Relaxed structures from a DFT study of the reaction NH2* + aniline → NHPh* + NH3 (surface group's replacement) on β-Si3N4(10-10) with 4.5 NH2 and 4.5 NH per nm²

They can include metastable forms, forms that only their symmetry keeps from distorting, and reference structures, such as a clean host or a free molecule. Many lattices were held, and may come from another functional. Learned potentials proposed many of the starting structures, and made any amorphous part.

A slab (6 C, 37 H, 55 N and 36 Si atoms), relaxed in r2SCAN+rVV10 with the first 48 atoms held:
134
Lattice="11.5584 0 0 -1.5723 11.451 0 0 0 25" pbc="T T F"
H 10.957 0.417 6
H 8.768 2.325 6
H 6.58 4.234 6
H 4.391 6.142 6
H 2.203 8.051 6
H 0.014 9.96 6
H 4.838 0.961 7.159
H 2.649 2.869 7.159
H 0.461 4.778 7.159
H 9.831 6.686 7.159
H 7.642 8.595 7.159
H 5.454 10.504 7.159
Si 10.872 0.317 7.477
Si 8.683 2.225 7.477
Si 6.495 4.134 7.477
Si 4.306 6.042 7.477
Si 2.118 7.951 7.477
Si -0.071 9.859 7.477
N 5.232 0.477 7.955
N 9.247 0.663 7.975
N 3.044 2.386 7.955
N 7.058 2.571 7.975
N 0.855 4.294 7.955
N 4.87 4.48 7.975
N 10.225 6.203 7.955
N 2.681 6.388 7.975
N 8.037 8.111 7.955
N 0.493 8.297 7.975
N 5.848 10.02 7.955
N 9.863 10.205 7.975
N 0.355 1.511 8.179
N 9.725 3.42 8.179
N 7.536 5.328 8.179
N 5.348 7.237 8.179
N 3.159 9.145 8.179
N 0.971 11.054 8.179
Si 1.998 1.187 8.629
Si -0.191 3.095 8.629
Si 9.18 5.003 8.629
Si 6.991 6.912 8.629
Si 4.803 8.82 8.629
Si 2.614 10.729 8.629
Si 6.138 1.516 8.997
Si 3.95 3.425 8.997
Si 1.761 5.333 8.997
Si -0.427 7.242 8.997
Si 8.943 9.15 8.997
Si 6.754 11.059 8.997
N 7.252 0.596 9.945
N 5.063 2.504 9.94
N 2.874 4.417 9.942
N 0.693 6.331 9.95
N 10.06 8.235 9.946
N 7.865 10.141 9.943
N 2.116 1.271 10.358
N -0.069 3.18 10.362
N 9.303 5.09 10.36
N 7.118 6.999 10.357
N 4.927 8.911 10.358
N 2.714 10.797 10.353
Si 3.232 0.347 11.306
Si 1.051 2.261 11.312
Si 10.423 4.175 11.314
Si 8.237 6.086 11.312
Si 6.049 7.992 11.31
Si 3.854 9.897 11.305
Si 7.38 0.728 11.67
Si 5.184 2.62 11.662
Si 2.997 4.543 11.665
Si 0.821 6.464 11.679
Si 10.188 8.366 11.674
Si 7.991 10.276 11.667
N 9.02 0.41 12.137
N 4.631 4.196 12.125
N 9.627 9.944 12.128
N 6.818 2.301 12.154
N 2.461 6.119 12.159
N 0.27 8.04 12.159
N 4.141 1.417 12.296
N 1.956 3.336 12.31
N -0.219 5.245 12.307
N 9.155 7.146 12.305
N 6.964 9.058 12.288
N 4.759 10.978 12.27
N 0.16 1.231 12.386
N 9.522 3.146 12.386
N 7.334 5.05 12.382
N 5.153 6.946 12.367
N 2.96 8.871 12.379
N 0.762 10.783 12.389
Si 7.886 3.47 12.843
Si 5.687 5.367 12.823
Si 3.518 7.308 12.85
Si -0.872 11.099 12.848
Si 10.087 1.567 12.857
Si 1.333 9.223 12.874
H 2.362 2.868 13.113
H 0.162 4.78 13.124
H 9.526 6.693 13.131
H 4.467 0.994 13.159
H 7.212 8.697 13.199
H 4.638 10.909 13.273
N 5.438 5.15 14.513
N 10.029 1.324 14.57
N 7.805 3.187 14.552
N 3.356 7.236 14.576
N 1.338 9.215 14.603
N -0.989 10.812 14.551
H 2.656 1.27 14.728
H 6.873 3.094 14.937
H 4.993 4.308 14.851
H 3.805 6.395 14.935
H 9.621 10.975 14.881
H 9.154 1.678 14.951
H 3.813 8.024 15.027
H 1.727 8.352 14.98
H 0.411 9.4 14.979
H 10.796 1.761 15.07
H 8.33 3.83 15.134
H 2.573 10.731 15.051
H -0.371 11.361 15.138
H 6.089 5.511 15.195
N 3.314 11.419 15.268
C 3.267 1.756 15.484
H 1.921 3.401 15.742
H 4.093 10.982 15.742
C 4.484 1.16 15.852
C 2.865 2.959 16.049
C 5.297 1.834 16.777
C 3.666 3.609 16.986
H 6.25 1.396 17.064
C 4.886 3.038 17.337
H 3.348 4.548 17.425
H 5.528 3.531 18.062

A slab (6 C, 37 H, 55 N and 36 Si atoms), relaxed in r2SCAN+rVV10 with the first 48 atoms held:
134
Lattice="11.5584 0 0 -1.5723 11.451 0 0 0 25" pbc="T T F"
H 10.957 0.417 6
H 8.768 2.325 6
H 6.58 4.234 6
H 4.391 6.142 6
H 2.203 8.051 6
H 0.014 9.96 6
H 4.838 0.961 7.159
H 2.649 2.869 7.159
H 0.461 4.778 7.159
H 9.831 6.686 7.159
H 7.642 8.595 7.159
H 5.454 10.504 7.159
Si 10.872 0.317 7.477
Si 8.683 2.225 7.477
Si 6.495 4.134 7.477
Si 4.306 6.042 7.477
Si 2.118 7.951 7.477
Si -0.071 9.859 7.477
N 5.232 0.477 7.955
N 9.247 0.663 7.975
N 3.044 2.386 7.955
N 7.058 2.571 7.975
N 0.855 4.294 7.955
N 4.87 4.48 7.975
N 10.225 6.203 7.955
N 2.681 6.388 7.975
N 8.037 8.111 7.955
N 0.493 8.297 7.975
N 5.848 10.02 7.955
N 9.863 10.205 7.975
N 0.355 1.511 8.179
N 9.725 3.42 8.179
N 7.536 5.328 8.179
N 5.348 7.237 8.179
N 3.159 9.145 8.179
N 0.971 11.054 8.179
Si 1.998 1.187 8.629
Si -0.191 3.095 8.629
Si 9.18 5.003 8.629
Si 6.991 6.912 8.629
Si 4.803 8.82 8.629
Si 2.614 10.729 8.629
Si 6.138 1.516 8.997
Si 3.95 3.425 8.997
Si 1.761 5.333 8.997
Si -0.427 7.242 8.997
Si 8.943 9.15 8.997
Si 6.754 11.059 8.997
N 7.25 0.599 9.937
N 5.064 2.508 9.929
N 2.871 4.411 9.944
N 0.695 6.334 9.946
N 10.061 8.237 9.941
N 7.86 10.14 9.941
N 2.104 1.257 10.361
N -0.07 3.179 10.368
N 9.304 5.091 10.364
N 7.115 6.994 10.363
N 4.921 8.892 10.36
N 2.72 10.793 10.362
Si 3.219 0.332 11.31
Si 1.04 2.247 11.316
Si 10.426 4.182 11.322
Si 8.238 6.085 11.317
Si 6.035 7.974 11.314
Si 3.846 9.878 11.31
Si 5.184 2.615 11.646
Si 7.372 0.719 11.659
Si 2.989 4.522 11.668
Si 0.822 6.505 11.676
Si 10.232 8.368 11.668
Si 7.971 10.259 11.665
N 9.003 0.394 12.143
N 6.817 2.295 12.123
N 4.629 4.181 12.129
N 9.6 9.924 12.123
N 2.447 6.088 12.162
N 0.312 8.09 12.161
N 4.157 1.403 12.263
N 1.951 3.311 12.323
N -0.214 5.259 12.319
N 9.171 7.148 12.31
N 6.945 9.04 12.32
N 4.776 10.949 12.286
N 0.14 1.218 12.392
N 9.516 3.143 12.386
N 7.332 5.048 12.392
N 5.143 6.93 12.38
N 2.963 8.82 12.361
N 0.721 10.785 12.396
Si 7.873 3.459 12.834
Si 5.677 5.355 12.837
Si 3.499 7.273 12.836
Si -0.906 11.08 12.822
Si 10.068 1.56 12.86
H 0.266 4.731 13.044
H 4.503 0.968 13.11
H 2.399 2.812 13.086
H 9.609 6.625 13.061
H 7.407 8.532 13.068
Si 1.452 9.352 13.073
H 5.163 10.5 13.108
N 2.499 10.356 14.393
H 2.357 1.031 14.453
N 7.736 3.144 14.528
N 5.389 5.177 14.531
H 0.335 7.646 14.457
H 3.37 9.85 14.496
N -1.03 10.731 14.541
N 10.024 1.307 14.572
N 3.253 7.223 14.561
N 0.697 8.577 14.641
H -0.097 9.245 14.844
H 9.555 10.798 14.834
H 6.854 2.78 14.866
H 5.187 4.246 14.873
H 3.504 6.3 14.91
H 9.152 1.664 14.959
C 4.155 0.046 15.141
C 3.196 1.09 15.132
H 10.791 1.753 15.066
H 3.87 7.86 15.059
H 8.098 3.827 15.182
H 6.008 5.647 15.18
H -0.514 11.358 15.151
H 1.375 8.551 15.394
H 2.61 3.025 15.816
C 5.304 0.278 15.944
C 3.371 2.249 15.875
H 4.509 10.967 15.965
C 5.467 1.436 16.682
C 4.5 2.444 16.667
H 6.367 1.555 17.281
H 4.618 3.343 17.261

A slab (6 C, 37 H, 55 N and 36 Si atoms), relaxed in r2SCAN+rVV10 with the first 48 atoms held:
134
Lattice="11.5584 0 0 -1.5723 11.451 0 0 0 25" pbc="T T F"
H 10.957 0.417 6
H 8.768 2.325 6
H 6.58 4.234 6
H 4.391 6.142 6
H 2.203 8.051 6
H 0.014 9.96 6
H 4.838 0.961 7.159
H 2.649 2.869 7.159
H 0.461 4.778 7.159
H 9.831 6.686 7.159
H 7.642 8.595 7.159
H 5.454 10.504 7.159
Si 10.872 0.317 7.477
Si 8.683 2.225 7.477
Si 6.495 4.134 7.477
Si 4.306 6.042 7.477
Si 2.118 7.951 7.477
Si -0.071 9.859 7.477
N 5.232 0.477 7.955
N 9.247 0.663 7.975
N 3.044 2.386 7.955
N 7.058 2.571 7.975
N 0.855 4.294 7.955
N 4.87 4.48 7.975
N 10.225 6.203 7.955
N 2.681 6.388 7.975
N 8.037 8.111 7.955
N 0.493 8.297 7.975
N 5.848 10.02 7.955
N 9.863 10.205 7.975
N 0.355 1.511 8.179
N 9.725 3.42 8.179
N 7.536 5.328 8.179
N 5.348 7.237 8.179
N 3.159 9.145 8.179
N 0.971 11.054 8.179
Si 1.998 1.187 8.629
Si -0.191 3.095 8.629
Si 9.18 5.003 8.629
Si 6.991 6.912 8.629
Si 4.803 8.82 8.629
Si 2.614 10.729 8.629
Si 6.138 1.516 8.997
Si 3.95 3.425 8.997
Si 1.761 5.333 8.997
Si -0.427 7.242 8.997
Si 8.943 9.15 8.997
Si 6.754 11.059 8.997
N 7.251 0.6 9.938
N 5.065 2.509 9.93
N 2.871 4.411 9.944
N 0.695 6.334 9.946
N 10.061 8.236 9.942
N 7.86 10.14 9.942
N 2.105 1.258 10.36
N -0.07 3.179 10.368
N 9.304 5.089 10.365
N 7.115 6.993 10.364
N 4.92 8.89 10.361
N 2.721 10.792 10.362
Si 3.219 0.331 11.309
Si 1.04 2.246 11.315
Si 10.426 4.181 11.322
Si 8.238 6.084 11.318
Si 6.035 7.972 11.315
Si 3.846 9.876 11.311
Si 5.183 2.614 11.647
Si 7.371 0.718 11.66
Si 2.988 4.522 11.668
Si 0.822 6.504 11.676
Si 10.231 8.366 11.669
Si 7.97 10.258 11.666
N 9.002 0.392 12.145
N 6.816 2.294 12.126
N 4.627 4.18 12.13
N 9.599 9.921 12.125
N 2.446 6.087 12.162
N 0.311 8.088 12.162
N 4.157 1.4 12.264
N 1.951 3.31 12.323
N -0.213 5.257 12.319
N 9.171 7.147 12.31
N 6.942 9.039 12.32
N 4.775 10.948 12.287
N 0.14 1.216 12.39
N 9.518 3.141 12.387
N 7.332 5.046 12.393
N 5.143 6.928 12.381
N 2.963 8.819 12.362
N 0.719 10.782 12.389
Si 7.874 3.457 12.835
Si 5.677 5.353 12.837
Si 3.499 7.271 12.836
Si -0.906 11.078 12.82
Si 10.068 1.558 12.86
H 0.268 4.729 13.043
H 4.509 0.96 13.106
H 2.402 2.81 13.084
H 9.608 6.625 13.063
H 7.398 8.536 13.075
Si 1.45 9.351 13.071
H 5.165 10.497 13.106
H 2.365 1.052 14.412
N 2.488 10.359 14.39
N 7.748 3.141 14.531
N 5.395 5.168 14.532
H 0.335 7.641 14.456
H 3.353 9.847 14.513
N -1.021 10.731 14.54
N 10.031 1.302 14.571
N 3.257 7.22 14.562
N 0.697 8.572 14.639
H -0.095 9.242 14.84
H 9.567 10.802 14.84
H 6.856 2.816 14.881
H 5.164 4.24 14.866
H 3.513 6.298 14.91
H 9.155 1.644 14.963
C 3.184 1.098 15.116
H 10.794 1.755 15.064
H 3.874 7.859 15.058
H -0.498 11.36 15.143
C 4.127 0.042 15.152
H 8.144 3.81 15.178
H 6.031 5.612 15.182
H 1.376 8.547 15.392
H 2.608 3.042 15.784
C 3.354 2.254 15.866
C 5.248 0.251 15.999
H 4.435 10.923 16.049
C 5.408 1.406 16.743
C 4.46 2.431 16.693
H 4.574 3.329 17.291
H 6.287 1.507 17.375

A slab (6 C, 37 H, 55 N and 36 Si atoms), relaxed in r2SCAN+rVV10 with the first 48 atoms held:
134
Lattice="11.5584 0 0 -1.5723 11.451 0 0 0 25" pbc="T T F"
H 10.957 0.417 6
H 8.768 2.325 6
H 6.58 4.234 6
H 4.391 6.142 6
H 2.203 8.051 6
H 0.014 9.96 6
H 4.838 0.961 7.159
H 2.649 2.869 7.159
H 0.461 4.778 7.159
H 9.831 6.686 7.159
H 7.642 8.595 7.159
H 5.454 10.504 7.159
Si 10.872 0.317 7.477
Si 8.683 2.225 7.477
Si 6.495 4.134 7.477
Si 4.306 6.042 7.477
Si 2.118 7.951 7.477
Si -0.071 9.859 7.477
N 5.232 0.477 7.955
N 9.247 0.663 7.975
N 3.044 2.386 7.955
N 7.058 2.571 7.975
N 0.855 4.294 7.955
N 4.87 4.48 7.975
N 10.225 6.203 7.955
N 2.681 6.388 7.975
N 8.037 8.111 7.955
N 0.493 8.297 7.975
N 5.848 10.02 7.955
N 9.863 10.205 7.975
N 0.355 1.511 8.179
N 9.725 3.42 8.179
N 7.536 5.328 8.179
N 5.348 7.237 8.179
N 3.159 9.145 8.179
N 0.971 11.054 8.179
Si 1.998 1.187 8.629
Si -0.191 3.095 8.629
Si 9.18 5.003 8.629
Si 6.991 6.912 8.629
Si 4.803 8.82 8.629
Si 2.614 10.729 8.629
Si 6.138 1.516 8.997
Si 3.95 3.425 8.997
Si 1.761 5.333 8.997
Si -0.427 7.242 8.997
Si 8.943 9.15 8.997
Si 6.754 11.059 8.997
N 7.251 0.596 9.942
N 5.065 2.512 9.936
N 2.876 4.414 9.943
N 0.688 6.326 9.947
N 10.063 8.231 9.948
N 7.865 10.142 9.947
N 2.118 1.273 10.36
N -0.073 3.183 10.359
N 9.301 5.102 10.356
N 7.096 6.989 10.355
N 4.922 8.908 10.359
N 2.73 10.814 10.362
Si 3.233 0.359 11.312
Si 1.046 2.265 11.312
Si 10.42 4.183 11.309
Si 8.234 6.09 11.313
Si 6.043 7.989 11.311
Si 3.854 9.895 11.308
Si 7.382 0.722 11.662
Si 5.182 2.633 11.656
Si 3.004 4.542 11.669
Si 0.825 6.451 11.674
Si 10.18 8.361 11.678
Si 7.999 10.271 11.674
N 6.817 2.293 12.12
N 4.644 4.203 12.147
N 2.468 6.121 12.13
N 9.634 9.946 12.133
N 9.011 0.402 12.158
N 0.269 8.027 12.167
N 4.166 1.41 12.316
N 1.982 3.317 12.296
N -0.207 5.235 12.285
N 9.132 7.162 12.282
N 6.94 9.072 12.303
N 4.755 10.975 12.308
N 0.145 1.231 12.371
N 9.506 3.155 12.373
N 7.329 5.052 12.379
N 5.141 6.964 12.383
N 2.953 8.876 12.38
N 0.763 10.781 12.392
Si 10.08 1.582 12.845
Si 7.864 3.471 12.817
Si 5.688 5.395 12.838
Si 1.318 9.216 12.84
Si 3.497 7.306 12.864
Si -0.873 11.109 12.875
H 4.713 0.846 12.964
H 2.316 2.885 13.15
H 5.122 10.517 13.135
H -0.024 4.915 13.226
H 7.223 8.69 13.199
H 9.041 7.129 13.297
H 3.537 0.167 14.4
N 7.67 3.164 14.508
N 10.043 1.396 14.57
N 5.468 5.303 14.559
N 3.266 7.168 14.564
N 1.189 9.056 14.571
N -1.024 10.89 14.571
H 6.905 2.588 14.825
H 9.148 1.698 14.947
H 3.748 6.35 14.932
H 1.095 8.088 14.855
H 9.71 11.355 14.946
H 10.764 1.944 15.031
H 5.681 4.399 14.956
H 9.784 8.914 14.989
H 6 6 15.072
H 3.532 7.977 15.114
H 7.987 3.804 15.222
H -0.22 11.058 15.16
N 9.282 8.056 15.254
C 2.192 11.143 15.346
C 1.817 9.802 15.551
H 9.971 7.45 15.688
H 8.65 8.332 16.001
H 4.642 1.46 16.162
C 4.381 0.421 16.354
C 2.075 9.242 16.817
H 1.785 8.211 17.003
C 3.077 11.303 17.594
C 2.695 9.982 17.814
H 5.132 0.427 18.377
H 2.882 9.517 18.778

A slab (6 C, 37 H, 55 N and 36 Si atoms), relaxed in r2SCAN+rVV10 with the first 48 atoms held:
134
Lattice="11.5584 0 0 -1.5723 11.451 0 0 0 25" pbc="T T F"
H 10.957 0.417 6
H 8.768 2.325 6
H 6.58 4.234 6
H 4.391 6.142 6
H 2.203 8.051 6
H 0.014 9.96 6
H 4.838 0.961 7.159
H 2.649 2.869 7.159
H 0.461 4.778 7.159
H 9.831 6.686 7.159
H 7.642 8.595 7.159
H 5.454 10.504 7.159
Si 10.872 0.317 7.477
Si 8.683 2.225 7.477
Si 6.495 4.134 7.477
Si 4.306 6.042 7.477
Si 2.118 7.951 7.477
Si -0.071 9.859 7.477
N 5.232 0.477 7.955
N 9.247 0.663 7.975
N 3.044 2.386 7.955
N 7.058 2.571 7.975
N 0.855 4.294 7.955
N 4.87 4.48 7.975
N 10.225 6.203 7.955
N 2.681 6.388 7.975
N 8.037 8.111 7.955
N 0.493 8.297 7.975
N 5.848 10.02 7.955
N 9.863 10.205 7.975
N 0.355 1.511 8.179
N 9.725 3.42 8.179
N 7.536 5.328 8.179
N 5.348 7.237 8.179
N 3.159 9.145 8.179
N 0.971 11.054 8.179
Si 1.998 1.187 8.629
Si -0.191 3.095 8.629
Si 9.18 5.003 8.629
Si 6.991 6.912 8.629
Si 4.803 8.82 8.629
Si 2.614 10.729 8.629
Si 6.138 1.516 8.997
Si 3.95 3.425 8.997
Si 1.761 5.333 8.997
Si -0.427 7.242 8.997
Si 8.943 9.15 8.997
Si 6.754 11.059 8.997
N 7.251 0.596 9.941
N 5.066 2.512 9.937
N 2.876 4.413 9.943
N 0.687 6.326 9.946
N 10.063 8.233 9.948
N 7.865 10.142 9.948
N 2.116 1.271 10.362
N -0.073 3.181 10.36
N 9.303 5.101 10.357
N 7.098 6.989 10.354
N 4.923 8.909 10.358
N 2.729 10.812 10.362
Si 3.234 0.359 11.312
Si 1.047 2.265 11.315
Si 10.421 4.183 11.309
Si 8.234 6.088 11.314
Si 6.041 7.987 11.309
Si 3.852 9.893 11.307
Si 7.376 0.719 11.661
Si 5.183 2.637 11.658
Si 3.008 4.542 11.669
Si 0.823 6.451 11.672
Si 10.18 8.361 11.678
Si 7.998 10.266 11.674
N 6.818 2.291 12.121
N 4.648 4.209 12.147
N 2.465 6.119 12.125
N 9.635 9.948 12.136
N 9.005 0.395 12.159
N 0.269 8.027 12.167
N 4.163 1.414 12.311
N 1.982 3.319 12.3
N -0.209 5.234 12.288
N 9.132 7.163 12.281
N 6.939 9.068 12.305
N 4.752 10.972 12.309
N 0.142 1.235 12.381
N 9.509 3.152 12.375
N 7.331 5.049 12.378
N 5.136 6.965 12.376
N 2.954 8.873 12.381
N 0.765 10.78 12.393
Si 10.072 1.576 12.834
Si 7.864 3.471 12.818
Si 1.319 9.214 12.84
Si 5.691 5.403 12.851
Si 3.495 7.301 12.859
Si -0.871 11.11 12.881
H 4.688 0.868 12.99
H 2.326 2.884 13.147
H 5.122 10.506 13.13
H 0.015 4.887 13.21
H 7.235 8.673 13.19
H 9.068 7.114 13.298
H 3.541 0.159 14.408
N 7.589 3.234 14.512
N 10.017 1.363 14.558
N 5.498 5.327 14.572
N 3.263 7.147 14.557
N 1.195 9.049 14.571
N -1.008 10.892 14.579
H 7.18 2.363 14.816
H 1.108 8.078 14.848
H 5.957 4.5 14.946
H 3.708 6.307 14.923
H 9.092 1.389 14.963
H 5.902 6.134 15.039
H 9.824 8.896 15.011
H 9.747 11.391 14.954
H 10.605 2.009 15.074
H 3.548 7.939 15.123
H 8.208 3.62 15.211
N 9.372 8.001 15.242
H -0.192 11.043 15.156
C 2.208 11.129 15.349
C 1.836 9.787 15.549
H 10.1 7.413 15.637
H 8.732 8.198 16.005
H 4.665 1.444 16.165
C 4.407 0.404 16.353
C 2.107 9.219 16.809
H 1.819 8.187 16.991
C 3.114 11.277 17.588
C 2.737 9.954 17.803
H 5.173 0.396 18.371
H 2.931 9.484 18.763

A slab (6 C, 37 H, 55 N and 36 Si atoms), relaxed in r2SCAN+rVV10 with the first 48 atoms held:
134
Lattice="11.5584 0 0 -1.5723 11.451 0 0 0 25" pbc="T T F"
H 10.957 0.417 6
H 8.768 2.325 6
H 6.58 4.234 6
H 4.391 6.142 6
H 2.203 8.051 6
H 0.014 9.96 6
H 4.838 0.961 7.159
H 2.649 2.869 7.159
H 0.461 4.778 7.159
H 9.831 6.686 7.159
H 7.642 8.595 7.159
H 5.454 10.504 7.159
Si 10.872 0.317 7.477
Si 8.683 2.225 7.477
Si 6.495 4.134 7.477
Si 4.306 6.042 7.477
Si 2.118 7.951 7.477
Si -0.071 9.859 7.477
N 5.232 0.477 7.955
N 9.247 0.663 7.975
N 3.044 2.386 7.955
N 7.058 2.571 7.975
N 0.855 4.294 7.955
N 4.87 4.48 7.975
N 10.225 6.203 7.955
N 2.681 6.388 7.975
N 8.037 8.111 7.955
N 0.493 8.297 7.975
N 5.848 10.02 7.955
N 9.863 10.205 7.975
N 0.355 1.511 8.179
N 9.725 3.42 8.179
N 7.536 5.328 8.179
N 5.348 7.237 8.179
N 3.159 9.145 8.179
N 0.971 11.054 8.179
Si 1.998 1.187 8.629
Si -0.191 3.095 8.629
Si 9.18 5.003 8.629
Si 6.991 6.912 8.629
Si 4.803 8.82 8.629
Si 2.614 10.729 8.629
Si 6.138 1.516 8.997
Si 3.95 3.425 8.997
Si 1.761 5.333 8.997
Si -0.427 7.242 8.997
Si 8.943 9.15 8.997
Si 6.754 11.059 8.997
N 7.25 0.599 9.944
N 5.062 2.509 9.945
N 2.874 4.419 9.946
N 0.688 6.326 9.945
N 10.056 8.234 9.947
N 7.868 10.142 9.945
N 2.124 1.268 10.357
N -0.068 3.171 10.355
N 9.299 5.078 10.355
N 7.12 6.991 10.359
N 4.932 8.902 10.358
N 2.743 10.812 10.358
Si 3.242 0.35 11.307
Si 1.049 2.253 11.308
Si 10.416 4.154 11.305
Si 8.235 6.066 11.313
Si 6.047 7.977 11.307
Si 3.86 9.89 11.306
Si 7.37 0.727 11.67
Si 5.182 2.632 11.672
Si 2.992 4.537 11.673
Si 0.801 6.442 11.67
Si 10.17 8.35 11.675
Si 7.984 10.265 11.672
N 9.002 0.389 12.139
N 6.815 2.3 12.145
N 4.625 4.207 12.148
N 2.435 6.112 12.163
N 0.249 8.019 12.151
N 9.617 9.926 12.159
N 4.149 1.413 12.311
N 1.959 3.321 12.296
N -0.238 5.231 12.28
N 9.129 7.142 12.313
N 6.944 9.051 12.313
N 4.762 10.958 12.311
N 0.156 1.212 12.368
N 9.528 3.118 12.373
N 7.338 5.025 12.371
N 5.151 6.933 12.364
N 2.96 8.842 12.356
N 0.77 10.753 12.358
Si 10.083 1.542 12.848
Si 5.711 5.358 12.843
Si 3.525 7.274 12.836
Si 1.334 9.182 12.826
Si -0.858 11.091 12.838
Si 7.9 3.452 12.855
H 4.56 0.934 13.105
H 7.364 8.564 13.098
H 5.176 10.479 13.102
H 2.277 2.901 13.161
H -0.02 4.871 13.201
H 9.489 6.719 13.167
N 10.021 1.261 14.55
N 7.853 3.193 14.559
N 5.658 5.108 14.555
N 3.493 7.055 14.555
N 1.262 8.957 14.553
N -0.892 10.862 14.562
H 1.429 5.35 14.795
H 9.09 1.451 14.916
H 4.755 5.359 14.95
H -0.067 7.262 14.925
H 0.413 9.407 14.91
H 9.74 11.102 14.918
H 1.337 0.026 15.036
H 6.958 3.452 14.965
H 2.606 7.302 14.981
H 4.233 7.543 15.048
H 2.052 9.369 15.04
H 10.672 1.83 15.087
H 8.6 3.64 15.083
H 6.38 5.605 15.067
N -0.831 6.68 15.264
C 0.748 4.857 15.485
H 2.046 3.18 15.751
C -0.463 5.475 15.836
H 10.049 7.216 15.785
C 1.097 3.629 16.032
C 10.25 4.816 16.742
C 0.259 2.985 16.938
H 9.311 5.284 17.03
C 10.611 3.591 17.285
H 0.539 2.031 17.372
H 9.942 3.104 17.989

A slab (6 C, 37 H, 55 N and 36 Si atoms), relaxed in r2SCAN+rVV10 with the first 48 atoms held:
134
Lattice="11.5584 0 0 -1.5723 11.451 0 0 0 25" pbc="T T F"
H 10.957 0.417 6
H 8.768 2.325 6
H 6.58 4.234 6
H 4.391 6.142 6
H 2.203 8.051 6
H 0.014 9.96 6
H 4.838 0.961 7.159
H 2.649 2.869 7.159
H 0.461 4.778 7.159
H 9.831 6.686 7.159
H 7.642 8.595 7.159
H 5.454 10.504 7.159
Si 10.872 0.317 7.477
Si 8.683 2.225 7.477
Si 6.495 4.134 7.477
Si 4.306 6.042 7.477
Si 2.118 7.951 7.477
Si -0.071 9.859 7.477
N 5.232 0.477 7.955
N 9.247 0.663 7.975
N 3.044 2.386 7.955
N 7.058 2.571 7.975
N 0.855 4.294 7.955
N 4.87 4.48 7.975
N 10.225 6.203 7.955
N 2.681 6.388 7.975
N 8.037 8.111 7.955
N 0.493 8.297 7.975
N 5.848 10.02 7.955
N 9.863 10.205 7.975
N 0.355 1.511 8.179
N 9.725 3.42 8.179
N 7.536 5.328 8.179
N 5.348 7.237 8.179
N 3.159 9.145 8.179
N 0.971 11.054 8.179
Si 1.998 1.187 8.629
Si -0.191 3.095 8.629
Si 9.18 5.003 8.629
Si 6.991 6.912 8.629
Si 4.803 8.82 8.629
Si 2.614 10.729 8.629
Si 6.138 1.516 8.997
Si 3.95 3.425 8.997
Si 1.761 5.333 8.997
Si -0.427 7.242 8.997
Si 8.943 9.15 8.997
Si 6.754 11.059 8.997
N 7.251 0.601 9.945
N 5.064 2.511 9.947
N 2.876 4.417 9.949
N 0.686 6.325 9.947
N 10.056 8.234 9.945
N 7.866 10.143 9.945
N 2.12 1.265 10.355
N -0.068 3.172 10.357
N 9.307 5.084 10.358
N 7.12 6.994 10.358
N 4.929 8.902 10.356
N 2.737 10.807 10.355
Si 3.237 0.342 11.308
Si 1.047 2.245 11.307
Si 10.419 4.156 11.309
Si 8.234 6.07 11.306
Si 6.045 7.981 11.305
Si 3.853 9.886 11.306
Si 7.368 0.719 11.672
Si 5.176 2.621 11.675
Si 2.987 4.532 11.677
Si 0.8 6.446 11.674
Si 10.173 8.358 11.673
Si 7.983 10.264 11.672
N 9.001 0.388 12.15
N 9.615 9.929 12.146
N 6.81 2.293 12.157
N 4.62 4.196 12.173
N 2.431 6.107 12.155
N 0.247 8.02 12.153
N 4.14 1.409 12.296
N 1.939 3.325 12.301
N -0.244 5.233 12.313
N 9.135 7.139 12.312
N 6.951 9.043 12.312
N 4.765 10.951 12.295
N 0.154 1.207 12.37
N 9.523 3.112 12.366
N 7.334 5.021 12.355
N 5.143 6.932 12.352
N 2.959 8.841 12.362
N 0.768 10.75 12.363
Si 10.086 1.54 12.848
Si 7.898 3.452 12.84
Si 5.71 5.367 12.832
Si 3.517 7.268 12.837
Si 1.331 9.181 12.845
Si -0.858 11.083 12.849
H 0.162 4.754 13.109
H 9.554 6.655 13.099
H 7.378 8.554 13.092
H 5.098 10.523 13.15
H 4.43 1.004 13.183
H 2.24 2.908 13.175
N 10.037 1.296 14.558
N 7.83 3.227 14.563
N 5.695 5.162 14.558
N 3.468 7.017 14.552
N 1.294 8.942 14.56
N -0.91 10.818 14.553
H 3.91 3.286 14.69
H 6.984 3.661 14.939
H 2.555 7.274 14.923
H 0.383 9.207 14.934
H 9.726 11.016 14.934
H 9.142 1.529 14.976
H 5.738 1.711 15.014
H 4.792 5.426 14.951
H 6.402 5.728 15.019
H 1.99 9.505 15.041
H 10.785 1.737 15.083
H 8.626 3.627 15.05
H 4.162 7.559 15.059
H -0.236 11.364 15.083
N 5.087 1.021 15.37
C 3.344 2.701 15.409
H 1.731 4.096 15.502
H 5.552 0.33 15.94
C 3.884 1.495 15.876
C 2.116 3.149 15.873
C 3.152 0.75 16.812
C 1.391 2.408 16.805
H 0.438 2.77 17.179
H 1.983 11.263 17.186
C 1.922 1.208 17.269
H 1.376 0.617 17.998
